Relaxed surfaces of ScW4C5 (P63/mmc)

Miller indices refer to the conventional cell with roughly a = 3.0 Å, c = 27.7 Å. A slab's termination, or an adsorbate's site, needn't be the most stable one. Unless it was free, the lattice is the bulk crystal's, which may come from another functional.

A (0001) slab (20 C, 4 Sc and 16 W atoms), relaxed in r2SCAN:
40
Lattice="2.9727 0 0 0 5.1489 0 0 0 42.7013" pbc="T T F"
Sc 0 5.119 7.67
C 0 1.681 8.943
C 1.486 4.25 8.877
W 1.486 0.881 10.144
W 0 3.391 10.133
C 0 1.727 11.63
C 1.486 4.285 11.598
W 1.486 0.855 12.984
W 0 3.434 12.979
C 0 1.716 14.397
C 1.486 4.289 14.398
W 1.486 0.858 15.814
W 0 3.431 15.813
C 0 1.715 17.182
C 1.486 4.29 17.182
W 1.486 0.857 18.649
W 0 3.431 18.65
C 0 1.716 19.893
C 1.486 4.29 19.893
Sc 0 0 21.35
Sc 1.486 2.574 21.351
C 1.486 0.858 22.808
C 0 3.433 22.808
W 0 1.717 24.053
W 1.486 4.292 24.052
C 1.486 0.86 25.519
C 0 3.433 25.52
W 0 1.717 26.888
W 1.486 4.292 26.888
C 1.486 0.859 28.305
C 0 3.435 28.303
W 0 1.719 29.717
W 1.486 4.289 29.723
C 1.486 0.848 31.071
C 0 3.439 31.103
W 0 1.693 32.557
W 1.486 4.332 32.568
C 1.486 0.894 33.758
C 0 3.473 33.824
Sc 1.486 2.604 35.031

A (0001) slab (10 C, 2 Sc and 8 W atoms), relaxed in r2SCAN with the first 12 atoms held:
20
Lattice="2.9727 0 0 -1.4864 2.5745 0 0 0 41.2435" pbc="T T F"
W 1.486 0.858 12.985
C 0 1.716 14.4
W 1.486 0.858 15.816
C 0 1.716 17.184
W 1.486 0.858 18.649
C 0 1.716 19.893
Sc 0 0 21.351
C 1.486 0.858 22.808
W 0 1.716 24.052
C 1.486 0.858 25.518
W 0 1.716 26.886
C 1.486 0.858 28.301
Sc 0 0 7.579
C 0 1.716 8.882
W 1.486 0.858 10.161
C 0 1.716 11.592
W 0 1.716 29.713
C 1.486 0.858 31.078
W 0 1.716 32.581
C 1.486 0.858 33.627

A (10-10) slab (40 C, 8 Sc and 32 W atoms), relaxed in r2SCAN:
80
Lattice="2.9727 0 0 0 27.8013 0 0 0 26.056" pbc="T T F"
W 1.486 16.645 7.577
W 1.486 19.433 7.611
W 1.486 22.269 7.611
W 1.486 25.057 7.577
C 0 15.355 8.025
C 0 26.346 8.025
C 0 18.093 8.373
C 0 20.851 8.351
C 0 23.609 8.373
Sc 1.486 0.05 8.979
Sc 1.486 13.85 8.979
C 0 1.445 9.857
C 0 12.455 9.857
W 0 16.609 9.995
W 0 25.093 9.995
W 0 19.439 10.052
W 0 22.263 10.052
C 0 4.105 10.422
C 0 6.95 10.375
C 0 9.796 10.422
W 1.486 2.626 10.824
W 1.486 11.275 10.824
C 1.486 15.332 10.79
C 1.486 26.369 10.79
C 1.486 18.031 10.884
C 1.486 20.851 10.883
C 1.486 23.671 10.884
W 1.486 5.519 10.98
W 1.486 8.382 10.98
Sc 0 13.933 11.696
Sc 0 27.769 11.696
C 1.486 1.435 12.568
C 1.486 12.465 12.568
W 1.486 16.58 12.577
W 1.486 19.426 12.557
W 1.486 22.276 12.557
W 1.486 25.122 12.577
C 1.486 4.147 12.69
C 1.486 6.95 12.667
C 1.486 9.753 12.69
C 0 18.048 13.366
C 0 20.851 13.389
C 0 23.654 13.366
W 0 2.679 13.479
W 0 5.526 13.499
W 0 8.375 13.499
W 0 11.221 13.479
C 0 15.336 13.488
C 0 26.366 13.488
Sc 1.486 0.032 14.36
Sc 1.486 13.868 14.36
W 0 19.419 15.076
W 0 22.282 15.076
C 0 4.131 15.172
C 0 6.95 15.173
C 0 9.77 15.172
W 0 16.526 15.232
W 0 25.176 15.232
C 0 1.432 15.266
C 0 12.469 15.266
C 1.486 18.005 15.634
C 1.486 23.697 15.634
C 1.486 20.851 15.681
W 1.486 5.538 16.004
W 1.486 8.363 16.004
W 1.486 2.708 16.061
W 1.486 11.192 16.061
C 1.486 15.346 16.199
C 1.486 26.356 16.199
Sc 0 13.951 17.077
Sc 0 27.751 17.077
C 1.486 4.192 17.683
C 1.486 6.95 17.705
C 1.486 9.708 17.683
C 1.486 1.455 18.031
C 1.486 12.446 18.031
W 0 5.532 18.445
W 0 8.368 18.445
W 0 2.745 18.479
W 0 11.156 18.479

A (10-11) slab (40 C, 8 Sc and 32 W atoms), relaxed in r2SCAN with the first 31 atoms held:
80
Lattice="2.9727 0 0 1.4864 27.9202 0 0 0 25.5103" pbc="T T F"
W 2.973 24.677 10.797
C 1.486 17.595 11.003
C 1.486 0.898 11.181
C 1.486 20.366 11.26
C 1.486 3.595 11.43
Sc 2.973 13.367 11.473
C 1.486 23.138 11.516
C 1.486 6.367 11.687
C 1.486 25.836 11.766
C 1.486 9.138 11.944
W 2.973 2.057 12.15
C 1.486 11.836 12.193
W 2.973 4.878 12.411
W 1.486 15.977 12.577
W 2.973 7.697 12.672
W 1.486 18.799 12.838
Sc 2.973 27.208 12.755
W 2.973 10.519 12.933
W 1.486 21.617 13.099
C 2.973 14.66 13.317
W 1.486 24.439 13.361
C 2.973 17.358 13.567
C 2.973 0.66 13.744
C 2.973 20.129 13.823
C 2.973 3.358 13.994
Sc 1.486 13.129 14.037
C 2.973 22.901 14.08
C 2.973 6.129 14.251
C 2.973 25.598 14.33
C 2.973 8.901 14.507
W 1.486 1.819 14.713
Sc 2.973 27.827 7.505
W 1.486 16.49 7.595
C 2.973 15.169 7.942
W 1.486 19.278 7.893
W 1.486 22.084 8.122
W 1.486 24.886 8.339
C 2.973 1.126 8.425
C 2.973 17.858 8.516
Sc 1.486 13.589 8.758
C 2.973 20.611 8.759
C 2.973 23.376 8.99
C 2.973 26.131 9.029
C 2.973 3.735 9.198
C 2.973 6.581 9.408
W 1.486 2.261 9.515
C 2.973 12.107 9.478
C 2.973 9.411 9.726
W 1.486 5.107 9.886
W 2.973 16.233 10.008
W 1.486 7.947 10.145
Sc 1.486 27.443 10.148
W 1.486 10.83 10.308
W 2.973 19.048 10.318
W 2.973 21.854 10.568
C 1.486 14.886 10.689
C 2.973 11.612 14.821
W 1.486 4.653 14.933
W 1.486 7.454 15.192
W 2.973 15.653 15.198
W 2.973 18.522 15.368
W 1.486 10.267 15.5
Sc 1.486 26.925 15.518
W 2.973 21.35 15.657
C 1.486 17.069 15.784
W 2.973 24.195 15.936
C 1.486 14.384 16.031
C 1.486 19.862 16.122
C 1.486 22.628 16.35
C 1.486 0.433 16.514
C 1.486 3.157 16.48
C 1.486 5.9 16.76
Sc 2.973 12.908 16.757
C 1.486 25.051 16.917
C 1.486 8.643 16.985
W 2.973 1.654 17.132
W 2.973 4.424 17.364
W 2.973 7.241 17.63
C 1.486 11.333 17.575
W 2.973 10.011 17.908

A (10-12) slab (50 C, 10 Sc and 40 W atoms), relaxed in r2SCAN:
100
Lattice="2.9727 0 0 0 28.2741 0 0 0 27.417" pbc="T T F"
W 1.486 16.284 7.535
C 1.486 25.744 7.512
C 0 14.924 7.734
C 0 3.426 8.072
W 1.486 19.018 8.092
Sc 0 27.269 8.343
W 1.486 2.097 8.387
Sc 1.486 13.295 8.385
C 0 17.541 8.586
W 1.486 21.734 8.627
C 0 6.264 8.687
W 1.486 4.799 8.972
C 0 11.767 8.999
W 1.486 24.638 9.008
C 0 20.226 9.129
C 0 9.033 9.288
C 0 22.994 9.429
C 1.486 0.344 9.536
W 1.486 7.522 9.598
W 1.486 10.443 9.712
W 0 15.769 9.893
C 0 25.686 10.039
C 1.486 2.973 10.312
C 1.486 14.357 10.434
W 0 18.537 10.501
W 0 1.387 10.788
C 1.486 5.717 10.911
C 1.486 16.987 11.039
W 0 21.331 11.011
Sc 0 12.853 11.092
Sc 1.486 26.946 11.09
W 0 4.175 11.434
C 1.486 8.39 11.547
W 0 24.125 11.532
C 1.486 19.777 11.583
C 1.486 11.128 11.659
W 0 6.945 12.033
C 1.486 22.53 12.091
C 0 28.141 12.252
W 0 9.75 12.436
W 1.486 15.247 12.433
C 1.486 25.161 12.583
C 0 2.492 12.807
W 1.486 18.047 12.944
C 0 13.837 13.098
W 1.486 0.908 13.347
C 0 5.227 13.377
C 0 16.51 13.497
W 1.486 20.843 13.506
Sc 1.486 12.262 13.709
Sc 0 26.399 13.709
W 1.486 3.68 13.911
C 0 8.013 13.92
C 0 19.296 14.04
W 1.486 23.615 14.07
C 0 10.686 14.319
W 1.486 6.477 14.473
C 0 22.031 14.61
C 1.486 27.636 14.834
W 1.486 9.277 14.984
W 0 14.773 14.981
C 0 24.657 15.165
C 1.486 1.993 15.326
W 0 17.579 15.384
C 1.486 4.747 15.834
C 1.486 13.396 15.758
W 0 0.398 15.885
C 1.486 16.133 15.87
W 0 20.348 15.983
Sc 0 11.67 16.325
Sc 1.486 25.852 16.327
W 0 3.192 16.406
C 1.486 7.536 16.378
C 1.486 18.807 16.506
W 0 23.137 16.629
W 0 5.987 16.917
C 1.486 10.166 16.983
C 1.486 21.55 17.105
C 0 27.111 17.378
W 0 8.754 17.524
W 1.486 14.08 17.705
W 1.486 17.002 17.819
C 1.486 24.18 17.881
C 0 1.529 17.988
C 0 15.491 18.13
C 0 4.297 18.288
C 0 12.756 18.418
W 1.486 19.724 18.445
W 1.486 28.159 18.409
C 0 18.259 18.73
W 1.486 2.79 18.79
C 0 6.982 18.831
Sc 1.486 11.228 19.032
W 1.486 22.426 19.03
Sc 0 25.528 19.074
W 1.486 5.505 19.325
C 0 21.098 19.345
C 0 9.599 19.683
W 1.486 8.239 19.882
C 1.486 27.054 19.905

A (20-21) slab (80 C, 16 Sc and 64 W atoms), relaxed in r2SCAN with the first 69 atoms held:
160
Lattice="2.9727 0 0 1.4864 55.6621 0 0 0 27.0801" pbc="T T F"
C 1.486 26.117 11.33
W 2.973 47.028 11.439
W 1.486 30.271 11.522
Sc 2.973 13.648 11.611
W 2.973 49.855 11.57
W 1.486 33.102 11.653
W 2.973 52.686 11.701
W 1.486 35.93 11.784
C 1.486 1.178 11.893
W 1.486 38.76 11.915
C 1.486 3.885 12.018
C 1.486 6.665 12.147
C 1.486 42.915 12.107
C 1.486 45.621 12.233
C 1.486 9.445 12.276
Sc 2.973 27.533 12.254
C 1.486 12.152 12.401
C 1.486 48.402 12.361
C 1.486 51.182 12.49
W 1.486 16.306 12.593
C 1.486 53.888 12.615
W 1.486 19.137 12.724
W 2.973 2.381 12.808
W 2.973 5.212 12.939
W 1.486 21.965 12.855
Sc 2.973 41.419 12.897
W 1.486 24.795 12.986
W 2.973 8.039 13.07
W 2.973 10.87 13.201
C 1.486 28.95 13.179
C 1.486 31.656 13.304
C 2.973 15.024 13.393
C 1.486 34.437 13.433
C 2.973 17.731 13.518
Sc 2.973 55.305 13.54
C 2.973 20.511 13.647
C 1.486 37.217 13.562
C 1.486 39.923 13.687
C 2.973 23.291 13.776
C 2.973 25.998 13.901
W 1.486 44.078 13.879
W 1.486 46.909 14.01
W 2.973 30.152 14.094
W 1.486 49.736 14.141
Sc 1.486 13.529 14.183
W 2.973 32.983 14.225
W 1.486 52.567 14.272
W 2.973 35.811 14.356
C 2.973 1.059 14.465
W 2.973 38.641 14.487
C 2.973 3.766 14.59
C 2.973 6.546 14.719
C 2.973 42.796 14.679
C 2.973 9.326 14.847
Sc 1.486 27.414 14.826
C 2.973 45.502 14.804
C 2.973 48.283 14.933
C 2.973 12.033 14.973
C 2.973 51.063 15.062
W 2.973 16.187 15.165
C 2.973 53.769 15.187
W 2.973 19.018 15.296
W 1.486 2.262 15.379
W 2.973 21.845 15.427
W 1.486 5.093 15.511
Sc 1.486 41.3 15.469
W 1.486 7.92 15.641
W 2.973 24.676 15.558
C 2.973 28.831 15.751
W 1.486 16.594 7.608
W 1.486 19.375 7.777
W 1.486 22.206 7.912
C 2.973 15.285 7.99
W 1.486 25.004 8.022
Sc 1.486 0.02 8.266
C 2.973 18 8.477
C 2.973 26.268 8.543
C 2.973 20.754 8.587
C 2.973 23.509 8.735
Sc 1.486 13.741 8.881
W 1.486 44.315 8.889
W 1.486 47.137 9.023
C 2.973 1.28 9.13
W 1.486 49.97 9.127
W 1.486 52.785 9.229
C 2.973 43.015 9.324
Sc 1.486 27.729 9.575
C 2.973 12.297 9.67
C 2.973 45.74 9.713
C 2.973 3.921 9.782
C 2.973 48.52 9.821
C 2.973 6.777 9.861
C 2.973 51.305 9.938
C 2.973 54.057 9.869
W 2.973 16.436 10.022
C 2.973 9.62 10.052
W 1.486 2.464 10.165
W 2.973 19.262 10.219
Sc 1.486 41.473 10.214
W 1.486 5.324 10.407
W 2.973 22.077 10.35
W 2.973 24.904 10.434
W 1.486 8.171 10.537
C 2.973 29.106 10.5
W 1.486 11.062 10.558
C 1.486 15.119 10.752
Sc 1.486 55.42 10.924
C 1.486 17.822 10.984
C 2.973 40.014 11.007
C 1.486 20.629 11.115
C 2.973 31.727 11.071
C 2.973 34.542 11.104
C 1.486 23.431 11.247
C 2.973 37.348 11.327
W 2.973 44.207 11.315
W 1.486 10.742 15.762
C 1.486 17.599 15.753
C 2.973 31.516 15.833
C 1.486 20.406 15.976
C 1.486 23.221 16.009
C 2.973 34.318 15.965
C 1.486 14.933 16.072
C 2.973 37.125 16.096
C 2.973 39.827 16.328
Sc 1.486 55.148 16.312
W 2.973 43.87 16.521
W 2.973 46.749 16.547
C 1.486 25.841 16.58
W 1.486 30.043 16.646
W 1.486 32.87 16.73
W 2.973 49.586 16.708
Sc 2.973 13.48 16.869
W 1.486 35.685 16.861
W 2.973 52.441 16.857
C 1.486 45.309 17.028
C 1.486 3.672 17.107
W 1.486 38.51 17.059
C 1.486 0.956 17.242
C 1.486 48.117 17.24
C 1.486 6.438 17.271
C 1.486 50.892 17.342
C 1.486 9.21 17.356
C 1.486 42.642 17.411
Sc 2.973 27.218 17.505
W 2.973 2.199 17.812
C 1.486 11.939 17.763
C 1.486 53.344 17.795
W 2.973 4.985 17.936
W 2.973 7.832 18.068
W 2.973 10.637 18.182
Sc 2.973 41.199 18.201
C 1.486 31.438 18.345
C 1.486 28.679 18.537
C 1.486 34.192 18.493
C 1.486 36.946 18.603
W 2.973 29.943 19.058
C 1.486 39.658 19.09
W 2.973 32.74 19.168
W 2.973 35.571 19.303
W 2.973 38.349 19.473
